Relaxed surfaces of HfSnO4 (P2/c)

Miller indices refer to the conventional cell with roughly a = 4.8 Å, b = 5.7 Å, c = 5.2 Å, beta = 90.5°. A slab's termination, or an adsorbate's site, needn't be the most stable one. Unless it was free, the lattice is the bulk crystal's, which may come from another functional.

A (11-1) slab (6 Hf, 24 O and 6 Sn atoms), relaxed in r2SCAN:
36
Lattice="7.1908 0 0 -3.312 6.7302 0 0 0 23.5049" pbc="T T F"
O -0.421 4.903 7.573
O 4.56 2.684 7.914
O 2.338 4.641 7.882
O 0.62 2.249 8.428
Sn 2.679 2.81 8.497
O 2.7 0.707 8.641
Hf 0.971 5.886 8.559
Hf -1.07 3.504 8.757
Sn 0.765 0.305 9.124
O 5.921 0.35 9.38
O -2.38 5.091 9.586
O 0.431 4.799 10.09
O 2.853 3.049 10.507
O 5.659 2.86 10.767
O 0.776 0.905 11.061
Sn 5.901 0.976 11.436
Hf 4.296 4.314 11.43
O 3.893 0.489 11.633
O 2.731 5.629 11.872
Hf 2.328 1.804 12.075
Sn 0.723 5.142 12.068
O -1.343 5.212 12.444
O 0.965 3.257 12.738
O 3.771 3.069 12.998
O 6.193 1.318 13.415
O 1.813 1.027 13.919
O 0.703 5.767 14.125
Sn -1.331 5.813 14.381
Hf 0.503 2.613 14.747
Hf 5.653 0.231 14.945
O 3.924 5.411 14.864
Sn 3.945 3.307 15.008
O -1.187 3.869 15.077
O 4.286 1.476 15.623
O 2.064 3.433 15.591
O -0.145 1.215 15.932

A (11-1) slab with H added as an adsorbate (1 H, 6 Hf, 24 O and 6 Sn atoms, net moment 1 μB), relaxed in r2SCAN with the first 22 atoms held:
37
Lattice="7.1908 0 0 -3.312 6.7302 0 0 0 23.5049" pbc="T T F"
O -0.421 4.903 6.323
O 2.338 4.641 6.632
O 4.56 2.684 6.664
O 0.62 2.249 7.178
Sn 2.679 2.81 7.247
Hf 0.971 5.886 7.309
O 2.7 0.707 7.391
Hf -1.07 3.504 7.507
Sn 0.765 0.305 7.874
O 5.921 0.35 8.13
O -2.38 5.091 8.336
O 0.431 4.799 8.84
O 2.853 3.049 9.257
O 5.659 2.86 9.517
O 0.776 0.905 9.811
Sn 5.901 0.976 10.186
Hf 4.296 4.314 10.18
O 3.893 0.489 10.383
O 2.731 5.629 10.622
Hf 2.328 1.804 10.825
Sn 0.723 5.142 10.818
O -1.343 5.212 11.194
O 0.943 3.253 11.467
O 3.765 3.039 11.746
O 6.2 1.264 12.184
O 1.739 1.068 12.629
O 0.794 5.667 12.83
Sn -1.319 5.827 13.316
Hf 0.517 2.627 13.383
Hf 5.6 0.075 13.59
O 3.819 5.318 13.629
Sn 3.944 3.223 13.748
O -1.214 3.701 13.807
O 4.361 1.387 14.403
O 2.047 3.321 14.354
O -0.109 1.134 14.784
H -0.474 1.539 15.578

A (11-1) slab with H added as an adsorbate (1 H, 6 Hf, 24 O and 6 Sn atoms, net moment 1 μB), relaxed in r2SCAN with the first 22 atoms held:
37
Lattice="7.1908 0 0 -3.312 6.7302 0 0 0 23.5049" pbc="T T F"
O -0.421 4.903 6.323
O 2.338 4.641 6.632
O 4.56 2.684 6.664
O 0.62 2.249 7.178
Sn 2.679 2.81 7.247
Hf 0.971 5.886 7.309
O 2.7 0.707 7.391
Hf -1.07 3.504 7.507
Sn 0.765 0.305 7.874
O 5.921 0.35 8.13
O -2.38 5.091 8.336
O 0.431 4.799 8.84
O 2.853 3.049 9.257
O 5.659 2.86 9.517
O 0.776 0.905 9.811
Sn 5.901 0.976 10.186
Hf 4.296 4.314 10.18
O 3.893 0.489 10.383
O 2.731 5.629 10.622
Hf 2.328 1.804 10.825
Sn 0.723 5.142 10.818
O -1.343 5.212 11.194
O 0.966 3.258 11.5
O 3.795 3.018 11.732
O 6.192 1.293 12.169
O 1.8 1.058 12.642
O 0.805 5.72 12.847
Sn -1.264 5.811 13.276
Hf 0.492 2.546 13.471
O 3.847 5.333 13.502
Hf 5.758 0.066 13.605
Sn 3.936 3.3 13.696
O -1.258 3.705 13.788
O 2.095 3.276 14.388
O 4.242 1.392 14.479
H 3.348 1.092 14.7
O -0.209 1.155 14.673

A (11-1) slab with H added as an adsorbate (1 H, 6 Hf, 24 O and 6 Sn atoms, net moment 1 μB), relaxed in HSE06+D4 with the first 22 atoms held:
37
Lattice="7.1908 0 0 -3.312 6.7302 0 0 0 23.5049" pbc="T T F"
O -0.421 4.903 6.323
O 2.338 4.641 6.632
O 4.56 2.684 6.664
O 0.62 2.249 7.178
Sn 2.679 2.81 7.247
Hf 0.971 5.886 7.309
O 2.7 0.707 7.391
Hf -1.07 3.504 7.507
Sn 0.765 0.305 7.874
O 5.921 0.35 8.13
O -2.38 5.091 8.336
O 0.431 4.799 8.84
O 2.853 3.049 9.257
O 5.659 2.86 9.517
O 0.776 0.905 9.811
Sn 5.901 0.976 10.186
Hf 4.296 4.314 10.18
O 3.893 0.489 10.383
O 2.731 5.629 10.622
Hf 2.328 1.804 10.825
Sn 0.723 5.142 10.818
O -1.343 5.212 11.194
O 0.97 3.263 11.494
O 3.793 3.016 11.721
O 6.196 1.295 12.153
O 1.796 1.057 12.632
O 0.799 5.723 12.833
Sn -1.269 5.809 13.249
Hf 0.487 2.545 13.453
O 3.85 5.333 13.48
Hf 5.758 0.063 13.582
Sn 3.936 3.306 13.671
O -1.264 3.707 13.764
O 4.242 1.4 14.437
O 2.1 3.277 14.356
O -0.216 1.153 14.648
H 3.354 1.093 14.658

A (11-1) slab (6 Hf, 24 O and 6 Sn atoms), relaxed in HSE06+D4 with the first 22 atoms held:
36
Lattice="7.1908 0 0 -3.312 6.7302 0 0 0 23.5049" pbc="T T F"
O -0.421 4.903 6.323
O 2.338 4.641 6.632
O 4.56 2.684 6.664
O 0.62 2.249 7.178
Sn 2.679 2.81 7.247
Hf 0.971 5.886 7.309
O 2.7 0.707 7.391
Hf -1.07 3.504 7.507
Sn 0.765 0.305 7.874
O 5.921 0.35 8.13
O -2.38 5.091 8.336
O 0.431 4.799 8.84
O 2.853 3.049 9.257
O 5.659 2.86 9.517
O 0.776 0.905 9.811
Sn 5.901 0.976 10.186
Hf 4.296 4.314 10.18
O 3.893 0.489 10.383
O 2.731 5.629 10.622
Hf 2.328 1.804 10.825
Sn 0.723 5.142 10.818
O -1.343 5.212 11.194
O 0.97 3.263 11.482
O 3.769 3.068 11.737
O 6.198 1.32 12.15
O 1.809 1.023 12.66
O 0.693 5.773 12.862
Sn -1.335 5.814 13.111
Hf 0.501 2.615 13.48
O 3.931 5.411 13.593
Hf 5.653 0.234 13.677
Sn 3.946 3.314 13.732
O -1.19 3.876 13.802
O 4.295 1.491 14.34
O 2.071 3.434 14.308
O -0.149 1.215 14.659

A (11-1) slab with H added as an adsorbate (1 H, 6 Hf, 24 O and 6 Sn atoms, net moment 1 μB), relaxed in HSE06+D4 with the first 22 atoms held:
37
Lattice="7.1908 0 0 -3.312 6.7302 0 0 0 23.5049" pbc="T T F"
O -0.421 4.903 6.323
O 2.338 4.641 6.632
O 4.56 2.684 6.664
O 0.62 2.249 7.178
Sn 2.679 2.81 7.247
Hf 0.971 5.886 7.309
O 2.7 0.707 7.391
Hf -1.07 3.504 7.507
Sn 0.765 0.305 7.874
O 5.921 0.35 8.13
O -2.38 5.091 8.336
O 0.431 4.799 8.84
O 2.853 3.049 9.257
O 5.659 2.86 9.517
O 0.776 0.905 9.811
Sn 5.901 0.976 10.186
Hf 4.296 4.314 10.18
O 3.893 0.489 10.383
O 2.731 5.629 10.622
Hf 2.328 1.804 10.825
Sn 0.723 5.142 10.818
O -1.343 5.212 11.194
O 0.949 3.259 11.462
O 3.764 3.038 11.736
O 6.206 1.265 12.17
O 1.731 1.067 12.619
O 0.788 5.673 12.815
Sn -1.33 5.821 13.283
Hf 0.514 2.624 13.368
Hf 5.598 0.072 13.569
O 3.819 5.316 13.607
Sn 3.943 3.224 13.723
O -1.221 3.703 13.782
O 2.054 3.318 14.325
O 4.366 1.394 14.368
O -0.121 1.136 14.769
H -0.491 1.529 15.562
